Relaxed structures from a DFT study of these cases:
- an O vacancy with added 2 H near the interface of amorphous Al2O3 on bixbyite In2O3(001)
- an O vacancy near the interface of amorphous Al2O3 on bixbyite In2O3(001)

They can include metastable forms and reference structures, such as a clean host or a free molecule. Learned potentials proposed many of the starting structures, and made any amorphous part.

A periodic cell (Al44H2In48O137), relaxed in HSE06:
231
Lattice="10.1571 0 0 0 10.1571 0 0 0 26.5713" pbc="T T T"
O 1.569 1.073 -0.001
O 9.567 3.164 0.002
O 6.507 3.947 0.199
O 1.942 4.479 0.179
O 3.862 9.42 0.341
In 2.656 7.717 0.914
In 0.097 4.917 1.022
In 7.599 7.706 1.139
In 0.207 9.787 1.083
In 7.874 2.645 1.154
In 2.714 2.788 1.19
In 5.309 5.381 1.193
In 5.266 0.522 1.254
O 9.307 1.198 2.111
O 1.182 6.389 2.122
O 6.308 9.055 2.125
O 4.186 4.006 2.234
O 3.99 6.751 2.291
O 1.711 9.115 2.412
O 3.649 1.314 2.534
O 8.762 4.111 2.479
O 6.763 6.293 2.5
O 9.064 8.619 2.467
O 6.486 1.684 2.64
O 1.378 3.599 2.647
In 7.821 0.088 3.322
In 2.644 5.213 3.292
In 0.481 7.721 3.632
In 5.506 7.72 3.637
In 4.905 2.654 3.748
In 9.985 2.657 3.665
In 2.656 0.131 3.969
In 7.787 5.203 4.031
O 4.006 8.7 4.734
O 1.349 1.687 4.822
O 6.435 3.665 4.813
O 9.103 6.784 4.792
O 6.785 9.16 4.84
O 8.746 1.253 4.858
O 3.652 4.121 4.901
O 1.728 6.334 4.864
O 9.205 4.017 5.248
O 6.317 6.419 5.218
O 1.25 9.093 5.194
O 4.088 1.314 5.264
In 0.156 0.485 6.199
In 2.686 2.693 6.21
In 7.776 2.684 6.202
In 5.216 4.886 6.217
In 0.154 5.571 6.206
In 2.671 7.763 6.189
In 7.752 7.76 6.188
In 5.231 9.951 6.176
O 6.34 1.353 7.144
O 1.272 4.044 7.2
O 4.094 6.427 7.181
O 9.184 9.111 7.157
O 6.798 4.119 7.549
O 8.736 6.358 7.541
O 3.642 9.194 7.518
O 1.713 1.28 7.569
O 9.122 1.726 7.619
O 1.338 6.809 7.63
O 6.413 8.748 7.6
O 4.024 3.663 7.662
In 7.763 0.163 8.358
In 2.684 5.243 8.419
In 0.492 2.705 8.74
In 5.584 2.709 8.745
In 4.863 7.785 8.713
In 9.958 7.787 8.736
In 2.683 0.169 9.074
In 7.765 5.254 9.076
O 6.418 6.831 9.8
O 6.817 1.303 9.874
O 4.024 1.738 9.905
O 9.123 3.68 9.865
O 1.334 8.77 9.872
O 8.742 9.23 9.912
O 1.696 4.14 9.972
O 3.635 6.395 9.953
O 1.255 1.373 10.333
O 6.372 4.071 10.316
O 9.196 6.446 10.308
O 4.093 9.152 10.276
In 5.238 0.509 11.227
In 7.743 7.828 11.236
In 2.658 2.702 11.306
In 7.817 2.723 11.254
In 0.147 4.907 11.294
In 5.255 5.64 11.261
In 2.685 7.844 11.279
In 0.136 10 11.293
O 4.053 4.115 12.13
O 6.318 9.156 12.193
O 1.237 6.458 12.322
O 9.213 1.393 12.361
O 6.468 1.722 12.518
O 6.79 6.45 12.543
O 9.118 8.774 12.636
O 8.815 4.15 12.669
O 4.019 6.928 12.693
O 1.701 9.215 12.654
O 3.632 1.367 12.787
O 1.379 3.679 12.79
In 7.712 0.165 13.444
In 2.729 5.329 13.383
In 4.987 2.764 13.615
H 6.316 4.049 13.75
In 0.396 7.739 13.797
In 10.025 2.709 13.909
In 5.522 7.852 13.867
In 7.74 5.324 14.078
In 2.575 0.123 14.253
O 7.038 8.945 14.831
O 3.878 4.393 14.886
O 8.923 6.858 14.875
O 4.325 9.366 14.874
O 1.098 1.415 15.08
O 8.733 1.053 15.198
O 6.037 1.649 15.19
O 6.048 6.183 15.2
O 2.042 6.299 15.219
O 1.124 8.899 15.421
O 8.921 3.711 15.486
Al 5.39 4.715 15.836
Al 7.603 2.311 15.869
Al 8.018 8.033 15.91
Al 4.913 0.497 15.963
H 6.645 3.779 15.989
Al 10.152 0.157 16.092
O 3.412 1.4 16.222
O 1.366 3.918 16.395
Al 2.821 4.968 16.357
Al 1.879 2.157 16.747
Al 1.623 7.327 16.672
Al 9.841 4.761 16.926
O 9.136 9.023 16.887
O 4.406 4.172 17.186
O 0.111 6.508 17.25
O 7.003 7.634 17.295
O 5.697 10.127 17.426
O 0.649 1.062 17.527
O 8.026 4.974 17.508
O 7.513 2.119 17.626
O 2.93 6.272 17.591
O 1.399 8.553 17.999
Al 5.87 8.561 18.324
Al 7.455 6.342 18.373
Al 9.806 8.13 18.352
O 2.397 2.82 18.498
Al 4.117 3.226 18.614
Al 8.098 3.522 18.564
O 9.878 3.87 18.56
Al 6.586 0.939 18.687
O 4.222 8.226 18.821
O 5.902 6.38 19.145
Al 2.612 8.729 19.239
Al 0.755 0.675 19.274
Al 3.878 6.411 19.254
O 5.007 1.827 19.373
O 8.723 7.044 19.442
O 6.834 9.462 19.489
Al 1.146 3.524 19.579
O 9.717 9.525 19.616
O 2.464 0.245 19.741
O 6.853 3.896 19.707
O 4.173 4.563 19.746
O 7.712 1.462 20.085
O 2.27 7.25 20.107
O 0.335 2.087 20.281
Al 5.894 5.27 20.599
O 1.839 4.705 20.7
Al 8.206 9.862 20.65
Al 3.942 0.988 20.766
Al 6.482 2.568 20.943
O 4.445 6.39 21.167
Al 8.489 6.841 21.234
Al 1.574 6.33 21.426
O 3.079 2.403 21.509
Al 3.618 4.188 21.513
O 5.542 1.212 21.744
Al 9.304 2.245 21.654
O 7.268 5.705 21.662
O 5.438 3.93 21.805
O 7.803 8.413 21.78
O 3.743 9.483 21.772
O 10.01 6.193 21.92
O 9.133 0.513 22.061
O 7.786 2.984 22.099
Al 4.017 7.721 22.206
O 0.212 3.385 22.57
O 2.38 7.284 22.743
O 1.471 0.915 22.949
Al 1.889 2.778 22.925
Al 6.915 4.233 23.083
O 2.84 4.403 23.108
Al 2.929 10.133 23.19
Al 9.962 4.986 23.335
Al 10.151 0.033 23.416
Al 6.905 8.326 23.353
Al 5.702 1.189 23.493
O 5.204 7.753 23.531
O 0.124 8.522 23.935
O 6.869 10.031 24.006
O 4.08 0.909 24.125
O 8.431 4.727 24.103
O 6.157 2.726 24.179
O 6.115 5.396 24.156
O 7.949 7.418 24.414
O 0.909 5.818 24.468
Al 1.762 7.615 24.479
O 2.514 9.276 24.616
O 1.676 2.973 24.693
O 9.476 0.997 24.799
Al 4.849 6.351 24.918
Al 2.418 4.736 25.017
Al 7.505 5.84 25.21
Al 7.905 0.325 25.398
O 3.152 6.775 25.372
Al 9.456 7.779 25.394
Al 0.448 2.166 25.625
Al 5.317 3.211 25.647
O 4.213 4.595 25.56
Al 3.206 0.412 25.747
O 6.068 6.72 26.285
O 0.885 8.032 26.307
O 8.613 9.127 26.327
O 4.218 1.944 26.44
O 6.925 1.143 26.539
O 8.807 6.329 26.5

A periodic cell (Al44H2In48O137), relaxed in HSE06:
231
Lattice="10.1571 0 0 0 10.1571 0 0 0 26.5713" pbc="T T T"
O 6.443 4 0.176
O 1.943 4.489 0.261
O 3.87 9.489 0.364
In 2.677 7.782 0.959
In 7.867 2.693 1.124
In 0.085 4.952 1.091
In 0.209 9.842 1.08
In 2.708 2.792 1.25
In 7.612 7.763 1.153
In 5.289 0.577 1.253
In 5.354 5.441 1.278
O 9.309 1.246 2.098
O 1.196 6.434 2.14
O 6.312 9.098 2.132
O 4.189 4.049 2.241
O 4.006 6.798 2.333
O 1.713 9.174 2.414
O 8.737 4.137 2.482
O 6.797 6.35 2.529
O 9.075 8.67 2.476
O 3.661 1.346 2.552
O 6.495 1.734 2.63
O 1.367 3.639 2.685
In 7.822 0.129 3.328
In 2.651 5.249 3.32
In 0.481 7.762 3.65
In 9.976 2.678 3.685
In 5.522 7.77 3.672
In 4.912 2.685 3.767
In 2.664 0.159 3.994
In 7.793 5.23 4.063
O 1.349 1.704 4.828
O 6.441 3.688 4.821
O 9.107 6.811 4.798
O 4.005 8.732 4.752
O 8.745 1.278 4.86
O 3.658 4.141 4.909
O 1.728 6.364 4.875
O 6.79 9.192 4.851
O 6.32 6.442 5.232
O 1.253 9.114 5.201
O 4.096 1.339 5.274
O 9.203 4.038 5.254
In 0.155 0.499 6.214
In 2.687 2.709 6.225
In 7.773 2.702 6.223
In 5.22 4.904 6.239
In 0.157 5.591 6.219
In 2.672 7.781 6.21
In 7.755 7.782 6.209
In 5.228 9.972 6.205
O 6.34 1.368 7.162
O 1.272 4.055 7.189
O 4.095 6.443 7.186
O 9.184 9.124 7.164
O 8.734 6.365 7.543
O 3.643 9.207 7.532
O 1.714 1.286 7.572
O 9.119 1.73 7.617
O 6.795 4.128 7.551
O 1.337 6.822 7.636
O 6.409 8.761 7.614
O 4.027 3.672 7.669
In 7.756 0.178 8.384
In 2.685 5.251 8.427
In 0.49 2.71 8.743
In 4.862 7.794 8.738
In 9.955 7.793 8.749
In 5.574 2.711 8.772
In 2.678 0.167 9.092
In 7.771 5.247 9.083
O 9.108 3.665 9.847
O 6.416 6.821 9.805
O 6.799 1.299 9.908
O 4.017 1.723 9.908
O 1.695 4.132 9.949
O 3.635 6.401 9.95
O 1.332 8.766 9.882
O 8.735 9.232 9.914
O 1.246 1.367 10.331
O 6.374 4.069 10.307
O 9.196 6.446 10.306
O 4.086 9.152 10.299
In 7.728 7.823 11.232
In 5.204 0.518 11.294
In 2.662 2.681 11.313
In 7.786 2.719 11.285
In 0.154 4.894 11.269
In 5.255 5.619 11.274
In 2.689 7.827 11.296
In 0.131 10.008 11.297
O 4.049 4.09 12.07
O 6.291 9.127 12.208
O 1.239 6.441 12.329
O 9.199 1.378 12.388
O 6.457 1.706 12.586
O 8.812 4.134 12.595
O 6.79 6.456 12.561
O 9.105 8.778 12.615
O 1.355 3.651 12.733
O 4.027 6.885 12.692
O 1.692 9.204 12.655
O 3.643 1.345 12.816
In 7.691 0.116 13.415
In 2.729 5.271 13.366
H 6.374 4.03 13.58
In 4.966 2.825 13.714
In 0.391 7.747 13.777
In 10.011 2.738 13.896
In 5.532 7.764 13.897
In 7.808 5.304 14.04
In 2.587 0.089 14.258
O 3.767 4.204 14.798
O 8.899 6.948 14.815
O 6.989 8.954 14.884
O 4.227 9.127 14.936
O 1.058 1.394 15.062
O 8.685 1.069 15.232
O 5.827 1.408 15.235
O 2.121 6.269 15.238
O 9.197 4.078 15.342
O 6.141 6.046 15.26
O 1.108 8.879 15.427
H 6.856 3.498 15.641
Al 7.322 1.925 15.925
Al 8.013 8.035 15.931
Al 0 0.138 16.082
Al 4.814 0.21 16.06
O 3.338 1.162 16.256
Al 3.014 4.901 16.256
O 1.534 3.85 16.381
Al 6.063 4.754 16.395
Al 1.903 2.078 16.701
Al 10.133 4.735 16.695
Al 1.631 7.257 16.662
O 9.144 9.027 16.913
O 4.623 4.085 17.13
O 0.062 6.468 17.17
O 7.062 7.586 17.35
O 0.643 1.048 17.52
O 7.497 4.886 17.483
O 2.818 6.08 17.631
O 5.603 9.92 17.561
O 7.378 2.006 17.667
O 1.448 8.458 18.024
O 9.763 3.922 18.325
O 2.437 2.78 18.445
Al 7.619 6.353 18.439
Al 9.856 8.15 18.369
Al 8.018 3.465 18.479
Al 4.156 3.185 18.566
Al 5.849 8.294 18.557
Al 6.502 0.797 18.768
O 4.138 7.978 18.941
Al 0.758 0.705 19.266
Al 1.094 3.587 19.347
Al 2.6 8.699 19.336
O 4.994 1.794 19.389
Al 3.331 6.191 19.387
O 6.218 6.592 19.411
O 8.921 6.974 19.477
O 6.813 9.384 19.604
O 9.732 9.547 19.604
O 4.288 4.551 19.661
O 2.453 0.25 19.759
O 6.925 3.879 19.762
O 7.699 1.414 20.122
O 0.291 2.189 20.161
O 1.881 4.885 20.238
O 2.126 7.323 20.311
Al 5.943 5.312 20.608
Al 8.238 9.822 20.678
Al 3.919 1.01 20.785
Al 6.481 2.561 20.964
O 4.29 6.255 21.216
Al 8.573 6.784 21.28
Al 3.693 4.242 21.422
O 3.09 2.481 21.504
Al 9.25 2.248 21.567
Al 1.672 6.162 21.645
O 7.316 5.672 21.741
O 5.511 1.231 21.76
O 5.446 3.95 21.809
O 7.896 8.37 21.813
O 3.736 9.497 21.783
O 9.196 0.521 22.03
O 10.062 6.115 22.009
O 7.757 2.938 22.145
Al 3.988 7.715 22.194
O 0.142 3.384 22.491
O 2.485 4.674 22.678
Al 1.819 2.858 22.809
O 2.407 7.348 22.873
O 1.508 0.977 22.958
Al 6.947 4.243 23.105
Al 2.947 10.154 23.218
Al 0.024 0.083 23.419
Al 9.975 4.949 23.406
Al 6.938 8.31 23.354
Al 5.729 1.2 23.502
O 5.223 7.739 23.487
O 0.124 8.578 23.969
O 6.903 10.035 23.991
O 4.113 0.922 24.145
O 6.16 2.741 24.188
O 8.445 4.699 24.174
O 6.136 5.401 24.186
O 7.955 7.41 24.449
O 1.641 3.163 24.588
O 0.872 5.876 24.563
Al 1.767 7.705 24.552
O 2.502 9.355 24.67
O 9.5 1.062 24.792
Al 4.834 6.357 24.904
Al 2.324 4.866 25.157
O 4.104 4.592 25.29
Al 7.505 5.836 25.255
Al 7.934 0.361 25.385
Al 9.461 7.795 25.41
O 3.145 6.82 25.471
Al 0.471 2.266 25.585
Al 5.26 3.28 25.594
Al 3.226 0.483 25.765
O 6.03 6.727 26.3
O 0.887 8.086 26.339
O 8.623 9.163 26.325
O 4.214 2.016 26.446
O 1.592 1.185 26.538
O 6.95 1.17 26.531
O 8.797 6.36 26.548
O 9.58 3.23 26.567

A periodic cell (Al44In48O138), relaxed in r2SCAN:
230
Lattice="10.1571 0 0 0 10.1571 0 0 0 26.5713" pbc="T T T"
O 6.463 3.977 0.114
O 1.991 4.538 0.278
O 3.85 9.398 0.348
In 2.615 7.731 0.951
In 7.868 2.66 1.108
In 0.077 4.925 1.074
In 7.599 7.706 1.145
In 0.183 9.8 1.066
In 2.678 2.757 1.242
In 5.288 5.414 1.183
In 5.257 0.517 1.266
O 9.288 1.214 2.086
O 1.155 6.413 2.142
O 6.291 9.046 2.117
O 4.182 4.006 2.212
O 3.968 6.76 2.292
O 1.684 9.138 2.409
O 3.63 1.301 2.548
O 8.715 4.107 2.463
O 6.742 6.291 2.482
O 9.048 8.63 2.466
O 6.475 1.703 2.62
O 1.335 3.61 2.661
In 7.797 0.094 3.328
In 2.631 5.218 3.31
In 9.945 2.649 3.687
In 0.449 7.735 3.664
In 5.483 7.724 3.654
In 4.891 2.652 3.761
In 2.63 0.126 3.999
In 7.751 5.194 4.043
O 3.968 8.688 4.742
O 1.318 1.681 4.826
O 6.413 3.652 4.824
O 9.065 6.78 4.791
O 6.751 9.161 4.841
O 8.711 1.247 4.865
O 3.627 4.113 4.894
O 1.701 6.33 4.874
O 9.172 4.008 5.247
O 6.281 6.409 5.212
O 1.217 9.087 5.21
O 4.067 1.309 5.274
In 0.122 0.475 6.234
In 2.653 2.682 6.23
In 7.744 2.675 6.239
In 5.187 4.877 6.244
In 0.12 5.559 6.225
In 2.641 7.752 6.225
In 7.717 7.753 6.208
In 5.195 9.94 6.21
O 6.302 1.341 7.182
O 1.233 4.024 7.201
O 4.072 6.421 7.205
O 9.141 9.098 7.164
O 8.688 6.335 7.548
O 3.609 9.188 7.536
O 1.685 1.262 7.577
O 9.083 1.709 7.643
O 6.766 4.11 7.56
O 1.298 6.789 7.639
O 6.375 8.723 7.618
O 3.992 3.646 7.667
In 7.711 0.15 8.412
In 2.65 5.226 8.442
In 0.463 2.69 8.775
In 5.539 2.694 8.79
In 4.833 7.782 8.769
In 9.904 7.763 8.759
In 2.649 0.156 9.11
In 7.725 5.237 9.11
O 1.295 8.739 9.844
O 3.982 1.732 9.929
O 9.073 3.653 9.872
O 6.377 6.817 9.865
O 8.673 9.19 9.926
O 6.757 1.277 9.955
O 1.672 4.127 9.981
O 3.607 6.364 9.98
O 1.224 1.357 10.349
O 6.319 4.064 10.315
O 9.149 6.427 10.335
O 4.061 9.146 10.312
In 2.657 2.696 11.349
In 7.739 2.717 11.303
In 0.088 4.876 11.317
In 5.215 5.608 11.338
In 2.647 7.796 11.287
In 7.673 7.78 11.314
In 0.076 9.978 11.274
In 5.155 0.538 11.352
O 4.098 4.05 12.21
O 6.23 9.136 12.256
O 9.156 1.357 12.358
O 1.191 6.422 12.363
O 9.054 8.757 12.621
O 1.654 9.174 12.564
O 6.394 1.82 12.674
O 1.31 3.649 12.733
O 8.694 4.133 12.651
O 6.744 6.368 12.667
O 3.59 1.322 12.823
O 3.972 6.903 12.75
In 7.643 0.122 13.443
In 2.669 5.281 13.425
In 0.339 7.741 13.812
In 4.894 2.74 13.936
In 9.97 2.702 13.887
In 5.449 7.793 14.019
In 2.529 0.025 14.168
In 7.808 5.304 14.215
O 3.697 4.216 14.835
O 8.911 6.961 14.933
O 7.02 8.906 14.872
O 1.242 1.532 15.132
O 4.109 9.207 15.068
O 8.682 1.201 15.156
O 6.661 3.619 15.199
O 0.94 9.139 15.225
O 5.668 1.257 15.269
O 9.316 4.082 15.306
O 6.044 6.205 15.371
O 2.017 6.296 15.352
Al 7.169 1.968 15.823
Al 10.133 0.301 16.017
Al 8.032 8.101 16.02
Al 3.07 4.912 16.34
Al 4.74 0.091 16.421
Al 6.058 4.83 16.44
O 1.599 3.871 16.525
Al 10.143 4.597 16.713
Al 1.943 2.118 16.795
O 3.602 1.491 16.927
Al 1.514 7.024 16.91
O 9.16 9.205 16.904
O 4.598 4.13 17.181
O 10.054 6.271 17.277
O 6.261 9.953 17.305
O 0.663 1.082 17.532
O 7.553 4.928 17.474
O 7.359 7.506 17.542
O 7.404 2.084 17.558
O 2.788 6.056 17.729
O 4.236 8.914 17.884
O 1.435 8.456 17.969
Al 5.922 8.299 18.338
Al 4.081 2.887 18.413
Al 7.961 3.482 18.43
O 9.714 3.929 18.4
Al 8.345 6.317 18.396
Al 9.906 8.731 18.442
Al 6.646 0.787 18.703
O 2.265 2.767 18.656
O 5.309 6.593 18.943
Al 2.863 8.922 18.923
Al 0.958 1.038 19.318
O 5.034 1.621 19.36
Al 1.052 3.797 19.434
Al 3.558 6.08 19.363
O 9.39 7.403 19.469
O 6.709 3.718 19.592
O 6.806 9.336 19.629
O 2.542 0.315 19.735
O 4.174 4.286 19.69
O 9.819 9.953 19.687
O 7.738 1.427 20.076
Al 5.906 5.288 20.109
O 3.073 7.669 20.117
O 1.74 5.235 20.183
O 7.595 5.957 20.169
O 0.363 2.392 20.334
Al 8.221 9.892 20.696
Al 4.025 0.963 20.791
Al 6.539 2.542 20.926
Al 8.744 6.932 21.051
O 4.434 6.018 21.288
Al 3.919 4.184 21.52
O 3.231 2.411 21.642
Al 9.333 2.274 21.662
O 5.648 1.202 21.779
O 5.64 3.91 21.839
Al 1.605 5.933 21.811
Al 3.905 7.69 21.824
O 7.935 8.333 21.814
O 3.821 9.558 21.803
O 9.942 6.003 22.023
O 9.115 0.558 22.116
O 7.856 3.069 22.059
O 2.535 4.582 22.647
O 0.188 3.329 22.703
O 2.327 7.323 22.666
Al 1.903 2.79 22.868
O 1.492 0.927 22.966
Al 2.959 10.122 23.192
Al 6.856 3.964 23.251
O 5.172 7.712 23.323
Al 6.901 8.253 23.309
Al 0.008 0.037 23.424
Al 5.709 1.068 23.508
Al 9.854 4.88 23.464
O 0.107 8.513 23.928
O 6.143 5.397 24.005
O 6.89 9.947 24.018
O 4.1 0.878 24.178
O 6.171 2.602 24.24
O 8.351 4.572 24.233
O 7.94 7.331 24.396
Al 1.754 7.647 24.437
O 0.86 5.791 24.485
O 2.498 9.276 24.621
O 1.781 3.073 24.664
Al 4.822 6.354 24.707
O 9.5 1.001 24.821
Al 2.375 4.837 25.155
Al 7.429 5.789 25.238
O 4.163 4.516 25.262
O 3.117 6.707 25.271
Al 7.922 0.302 25.394
Al 9.439 7.729 25.376
Al 0.501 2.207 25.567
Al 5.238 3.165 25.64
Al 3.2 0.395 25.756
O 5.983 6.679 26.185
O 0.88 8.002 26.29
O 8.61 9.092 26.306
O 1.584 1.1 26.538
O 6.934 1.125 26.532
O 4.196 1.938 26.475
O 9.62 3.191 26.547
O 8.767 6.303 26.516
